Relaxed structures from a DFT study of these cases:
- bulk tetragonal (P4mm) PbTiO3; stress-free
- bulk fcc Pt; stress-free
- a shorted capacitor of tetragonal (P4mm) PbTiO3 (001) between Pt(001) electrodes; 25 cation planes thick, ending in TiO2, fcc Pt strained to fit the film, abrupt single-domain model

They can include metastable forms, forms that only their symmetry keeps from distorting, and reference structures, such as a clean host or a free molecule. Many lattices were held, and may come from another functional. Learned potentials proposed many of the starting structures, and made any amorphous part.

A periodic stack of film and electrode (38 O, 12 Pb, 10 Pt and 13 Ti atoms), relaxed in r2SCAN+rVV10 with its third lattice vector free:
73
Lattice="3.8785 0 0 0 3.8785 0 0 0 62.4673" pbc="T T T"
Pb 0 0 0.011
O 1.939 0 1.627
O 0 1.939 1.627
Ti 1.939 1.939 1.96
O 1.939 1.939 3.733
Pb 0 0 4.183
O 1.939 0 5.792
O 0 1.939 5.792
Ti 1.939 1.939 6.122
O 1.939 1.939 7.895
Pb 0 0 8.346
O 1.939 0 9.953
O 0 1.939 9.953
Ti 1.939 1.939 10.283
O 1.939 1.939 12.057
Pb 0 0 12.511
O 1.939 0 14.121
O 0 1.939 14.121
Ti 1.939 1.939 14.451
O 1.939 1.939 16.224
Pb 0 0 16.676
O 1.939 0 18.285
O 0 1.939 18.285
Ti 1.939 1.939 18.615
O 1.939 1.939 20.388
Pb 0 0 20.837
O 1.939 0 22.445
O 0 1.939 22.445
Ti 1.939 1.939 22.774
O 1.939 1.939 24.548
Pb 0 0 25.001
O 1.939 0 26.612
O 0 1.939 26.612
Ti 1.939 1.939 26.943
O 1.939 1.939 28.716
Pb 0 0 29.169
O 1.939 0 30.779
O 0 1.939 30.779
Ti 1.939 1.939 31.109
O 1.939 1.939 32.883
Pb 0 0 33.333
O 1.939 0 34.942
O 0 1.939 34.942
Ti 1.939 1.939 35.271
O 1.939 1.939 37.045
Pb 0 0 37.499
O 1.939 0 39.11
O 0 1.939 39.11
Ti 1.939 1.939 39.441
O 1.939 1.939 41.215
Pb 0 0 41.666
O 1.939 0 43.277
O 0 1.939 43.277
Ti 1.939 1.939 43.612
O 1.939 1.939 45.387
Pb 0 0 45.796
O 1.939 0 47.34
O 0 1.939 47.34
Ti 1.939 1.939 47.752
Pt 1.939 0 49.808
Pt 0 1.939 49.808
Pt 1.939 1.939 51.836
Pt 0 0 51.861
Pt 1.939 0 53.859
Pt 0 1.939 53.859
Pt 0 0 55.865
Pt 1.939 1.939 55.876
Pt 1.939 0 57.92
Pt 0 1.939 57.92
O 1.939 0 59.988
O 0 1.939 59.988
Ti 1.939 1.939 60.273
O 1.939 1.939 62.046
